Relaxed surfaces of Na5WSbSe8 (C2)

Miller indices refer to the conventional cell with roughly a = 14.5 Å, b = 16.1 Å, c = 10.2 Å, beta = 134.6°. A slab's termination, or an adsorbate's site, needn't be the most stable one. Unless it was free, the lattice is the bulk crystal's, which may come from another functional.

A (010) slab (20 Na, 4 Sb, 32 Se and 4 W atoms), relaxed in r2SCAN with the first 28 atoms held:
60
Lattice="10.1266 0 0 -0.0582 10.2538 0 0 0 30.1594" pbc="T T F"
Se 3.173 0.205 11.709
Se 6.895 10.049 11.709
Se 1.97 4.709 11.818
Se 8.098 5.545 11.818
Na 7.669 2.584 12.365
Na 2.4 7.67 12.365
Na 5.034 5.127 12.873
W 5.063 0 13.047
Sb -0.029 5.127 13.26
Na 2.243 2.188 13.764
Na 7.826 8.066 13.764
Se 5.278 1.895 14.383
Se 4.79 8.359 14.383
Se 9.695 2.994 14.463
Se 0.374 7.26 14.463
Se 3.173 4.772 15.697
Se 6.895 5.482 15.697
Se 2.124 0.206 16.081
Se 7.945 10.048 16.081
Na 7.856 2.774 16.682
Na 2.212 7.48 16.682
W 5.034 5.127 17.032
Sb 0 0 17.388
Na 5.063 0 17.668
Na 2.418 2.687 17.885
Na 7.65 7.567 17.885
Se 5.366 3.236 18.365
Se 4.702 7.018 18.365
Se 1.866 0.284 7.378
Se 8.202 9.97 7.378
Se 2.926 4.948 7.745
Se 7.143 5.306 7.745
Na 7.33 2.402 8.464
Na 2.738 7.852 8.464
W 0 0 8.706
Sb 5.034 5.127 9.053
Na 2.598 2.444 9.482
Na 7.47 7.81 9.482
Na -0.029 5.127 9.579
Se 9.845 1.914 10.04
Se 0.224 8.34 10.04
Se 5.237 3.07 10.461
Se 4.832 7.184 10.461
Se 9.874 2.049 18.783
Se 0.195 8.204 18.783
Se 1.875 4.993 19.996
Se 8.193 5.261 19.996
Se 3.066 0.372 20.169
Se 7.002 9.882 20.169
Na 7.467 2.54 20.81
Na 2.602 7.714 20.81
Na 0 0 20.928
W -0.029 5.127 21.34
Sb 5.063 0 21.669
Na 2.843 2.869 21.839
Na 7.225 7.385 21.839
Se 9.975 3.219 22.658
Se 0.093 7.035 22.658
Se 5.44 2.093 22.905
Se 4.629 8.161 22.905

A (10-1) slab (30 Na, 6 Sb, 48 Se and 6 W atoms), relaxed in r2SCAN with the first 46 atoms held:
90
Lattice="10.254 0 0 0 16.5734 0 0 0 29.8332" pbc="T T F"
Se 10.067 7.044 11.742
Se 5.5 11.032 11.716
Se 9.854 15.44 11.85
Se 5.35 3.129 11.978
Na 7.331 0.812 12.109
Na 2.369 3.73 12.108
Na 7.829 4.934 12.286
Na 2.558 15.987 12.297
Na 2.598 7.701 12.473
Na 7.581 13.22 12.483
Na 8.079 9.099 12.661
Na 2.787 12.017 12.662
Se 10.06 11.416 12.792
Se 5.556 7.153 12.92
Se 5.343 15.33 13.028
Se 9.91 2.745 13.054
Se 2.996 9.798 14.502
Se 1.893 5.413 14.595
Se 3.234 1.432 14.691
Se 2.04 14.134 14.69
W 5.127 0.096 14.917
W 0 4.081 14.917
Na 5.127 4.716 14.917
Sb 5.127 8.595 14.917
Sb 0 12.723 14.917
Na 0 16.494 14.917
Se 7.02 1.432 15.142
Se 8.214 14.134 15.144
Se 8.361 5.413 15.238
Se 7.258 9.798 15.331
Se 0.344 2.745 16.78
Se 4.911 15.33 16.805
Se 4.698 7.153 16.913
Se 0.194 11.416 17.041
Na 2.175 9.099 17.172
Na 7.467 12.017 17.171
Na 2.673 13.22 17.35
Na 7.656 7.701 17.36
Na 2.425 4.934 17.547
Na 7.696 15.987 17.536
Na 2.923 0.812 17.725
Na 7.885 3.73 17.725
Se 4.904 3.129 17.855
Se 0.4 15.44 17.983
Se 0.187 7.044 18.091
Se 4.754 11.032 18.117
Na 7.799 15.797 7.666
Se 5.278 3.102 7.836
Se 0.297 15.11 7.865
Na 8.106 4.371 7.983
Se 0.018 6.792 7.967
Se 4.96 11.091 7.978
Na 2.4 3.636 8.128
Na 3.117 15.67 8.432
Se 8.303 1.593 9.21
Se 8.539 9.781 9.583
Se 6.703 14.003 9.617
Sb 0.014 0.149 9.763
Se 6.952 6.178 9.755
W 0.04 8.257 9.76
Na 0.268 12.143 9.825
Sb 5.143 4.499 9.903
Na 5.12 8.521 9.911
Se 2.039 9.457 9.852
W 5.06 12.372 9.856
Se 2.217 1.336 10.002
Se 2.952 5.666 9.998
Se 2.979 13.453 10.19
Se 7.275 13.453 19.643
Se 8.037 1.336 19.831
Se 7.302 5.666 19.835
Sb 5.111 4.499 19.93
Na 5.134 8.521 19.922
Se 8.215 9.457 19.981
Na 9.986 12.143 20.008
W 5.194 12.372 19.977
Sb 10.24 0.149 20.07
Se 3.302 6.178 20.078
W 10.214 8.257 20.074
Se 3.551 14.003 20.216
Se 1.715 9.781 20.251
Se 1.951 1.593 20.623
Na 7.137 15.67 21.401
Na 7.854 3.636 21.705
Na 2.148 4.371 21.85
Se 10.236 6.792 21.866
Se 5.294 11.091 21.855
Se 4.976 3.102 21.997
Se 9.957 15.11 21.968
Na 2.455 15.797 22.167

A (010) slab (20 Na, 4 Sb, 32 Se and 4 W atoms), relaxed in r2SCAN with the first 28 atoms held:
60
Lattice="10.1266 0 0 -0.0582 10.2538 0 0 0 30.1966" pbc="T T F"
Se 2.124 0.206 11.782
Se 7.945 10.048 11.782
Na 7.856 2.774 12.383
Na 2.212 7.48 12.383
W 5.034 5.127 12.734
Sb 0 0 13.09
Na 5.063 0 13.369
Na 2.418 2.687 13.587
Na 7.65 7.567 13.587
Se 5.366 3.236 14.066
Se 4.702 7.018 14.066
Se 9.888 2.039 14.5
Se 0.18 8.215 14.5
Se 1.861 4.922 15.697
Se 8.208 5.332 15.697
Se 3.064 0.418 15.806
Se 7.004 9.836 15.806
Na 7.492 2.543 16.354
Na 2.576 7.711 16.354
Na 0 0 16.861
W -0.029 5.127 17.036
Sb 5.063 0 17.248
Na 2.791 2.939 17.752
Na 7.277 7.315 17.752
Se 9.883 3.232 18.371
Se 0.186 7.022 18.371
Se 5.466 2.133 18.451
Se 4.602 8.121 18.451
Se 3.191 0.197 7.154
Se 6.878 10.057 7.154
Se 2.067 4.878 7.617
Se 8.002 5.376 7.617
Na 7.789 2.451 8.265
Na 2.28 7.803 8.265
W 5.063 0 8.493
Sb -0.029 5.127 8.959
Na 5.034 5.127 9.039
Na 2.296 2.21 9.292
Na 7.773 8.044 9.292
Se 5.256 1.913 9.84
Se 4.812 8.341 9.84
Se 9.844 2.996 10.231
Se 0.225 7.258 10.231
Se 3.159 4.775 11.416
Se 6.909 5.479 11.416
Se 1.883 0.236 19.609
Se 8.186 10.018 19.609
Se 2.955 4.933 20.154
Se 7.113 5.32 20.154
Na 7.25 2.375 20.804
Na -0.029 5.127 20.801
Na 2.818 7.879 20.804
W 0 0 20.961
Na 2.806 2.321 21.578
Sb 5.034 5.127 21.597
Na 7.262 7.933 21.578
Se 9.919 1.899 22.288
Se 0.15 8.355 22.288
Se 5.269 3.036 22.874
Se 4.8 7.218 22.874

A (021) slab (20 Na, 4 Sb, 32 Se and 4 W atoms), relaxed in r2SCAN with the first 15 atoms held:
60
Lattice="10.9949 0 0 -0.1181 14.3701 0 0 0 25.2839" pbc="T T F"
Se 2.581 12.257 11.583
Se 2.676 5.374 11.66
Se 7.734 8.275 11.768
Se 8.095 1.264 12.081
Na 5.216 0.341 12.171
Na 5.097 6.839 12.245
Na 10.935 0 12.428
Na 5.84 10.781 12.856
Na 0.572 10.323 12.963
Na 0.535 4.057 13.064
Se 8.798 11.908 13.162
Se 8.625 4.796 13.261
Se 2.765 1.58 13.47
Se 3.187 8.846 13.503
Na 8.151 7.284 14.781
Se 2.319 4.508 7.736
Na 5.305 3.342 7.817
Se 2.567 11.822 7.791
Na 10.521 3.44 8.001
Se 7.712 8.865 8.001
Na 5.434 10.886 7.988
Se 7.955 1.913 8.109
Na 1.896 7.047 9.405
Na 1.799 14.287 9.408
Se 6.024 5.76 9.47
Se 9.773 6.051 9.458
Se 10.087 13.127 9.612
W 7.799 7.249 9.659
Se 4.192 1.728 9.833
W 2.434 10.724 9.832
Sb 8.154 0.111 9.86
Sb 2.48 3.525 10.022
Se 4.174 9.187 9.995
Se 0.421 9.57 9.988
Se 6.137 12.855 9.97
Na 8.567 10.775 10.26
Na 8.068 3.713 10.544
Se 0.317 2.394 10.575
Se 5.038 13.249 14.785
Na 7.938 14.365 14.835
Se 1.305 12.727 15.014
Se 5.318 5.882 15.091
W 2.988 14.33 15.11
W 8.608 3.766 15.361
Sb 3.211 7.186 15.363
Se 10.422 2.298 15.452
Se 1.417 5.476 15.505
Se 10.468 9.136 15.452
Sb 8.705 10.884 15.455
Se 6.685 2.533 15.599
Na 3.68 3.523 15.556
Se 6.544 9.637 15.577
Na 3.65 10.719 15.852
Se 8.696 5.378 17.067
Na 0.077 14.321 17.108
Se 3.073 0.961 17.196
Se 8.712 12.68 17.154
Na 0.297 7.222 17.429
Na 6.019 7.392 17.445
Se 3.201 8.339 17.585

A (130) slab (30 Na, 6 Sb, 48 Se and 6 W atoms), relaxed in r2SCAN with the first 51 atoms held:
90
Lattice="10.1266 0 0 4.976 17.471 0 0 0 31.527" pbc="T T F"
Se 10.312 5.502 11.775
Na 10.068 9.065 11.978
Se 2.911 2.848 12.274
Sb 5.005 8.881 12.319
Se 4.602 6.432 12.366
Se 7.158 3.21 12.469
Na 7.434 11.544 12.738
Na 7.592 17.279 12.685
Se 14.77 16.569 12.847
Se 11.929 13.95 13.288
Sb 5.034 2.409 13.522
Se 8.149 14.311 13.483
Na 10.098 2.277 13.768
Se 10.249 17.416 13.797
Na 2.764 5.187 14.216
Na 12.86 11.229 14.157
Se 8.207 7.412 14.296
Se 5.408 10.188 14.39
Se 11.929 8.038 14.633
W 10.039 13.495 14.564
Se 9.824 11.194 14.841
Na 7.452 4.539 15.234
Na 12.645 16.093 15.189
W 10.068 7.092 15.64
Se 1.97 0.753 15.715
Se 4.796 3.535 15.731
Se 10.401 4.795 15.916
Se 8.098 1.488 16.112
Na 7.219 15.081 16.233
Na 7.246 9.329 16.448
Se 10.254 14.529 16.639
Na 5.034 0.621 16.842
Se 12.979 11.875 17.137
Sb 10.098 0.437 17.183
Se 4.544 15.459 17.23
Se 7.1 12.237 17.332
Na 2.558 8.835 17.549
Na 2.4 3.1 17.602
Se 9.736 8.125 17.71
Se 6.895 5.506 18.152
Se 3.115 5.867 18.346
Sb 4.976 11.436 18.386
Na 10.039 11.304 18.631
Se 5.215 8.972 18.66
Na 7.826 2.785 19.021
Na 12.832 14.214 19.079
Se 8.149 16.44 19.16
Se 10.5 1.744 19.254
W 5.005 5.051 19.428
Se 11.871 17.065 19.496
Se 4.79 2.75 19.705
Se 8.162 11.223 7.34
Se 12.283 11.959 7.749
Na 7.87 8.294 7.992
Se 1.764 4.725 8.4
Se 8.117 5.256 8.646
Sb 10.253 10.866 8.654
Se 10.453 8.414 9
Na 4.548 10.824 9.146
Na 7.792 13.395 9.327
Se 13.377 15.987 9.379
Na 2.378 2.037 9.497
W 10.001 4.429 9.717
Se 7.02 16.404 9.824
Se 9.703 2.165 10.139
Na 2.463 6.967 10.383
Na 12.37 13.222 10.384
Se 6.879 9.287 10.727
W 5.039 15.577 10.762
Se 9.826 11.98 10.877
Se 5.246 13.262 11.01
Na 7.315 6.064 11.402
Se 2.928 9.903 11.381
Na 7.462 0.431 11.583
Na 7.788 7.504 20.139
Na 7.534 13.345 20.171
Se 12.119 9.678 20.523
W 10.036 16.064 20.483
Se 4.759 12.603 20.621
Se 10.408 13.743 20.707
Se 8.17 10.323 20.829
Na 2.641 1.056 21.028
Na 2.207 6.823 21.009
Se 5.196 6.102 21.483
Na 5.206 9.74 21.453
Sb 10.138 9.386 22.101
Se 9.737 6.942 22.239
Na 12.311 12.053 22.225
Se 9.675 16.994 22.548
Se 10.726 10.595 24.123
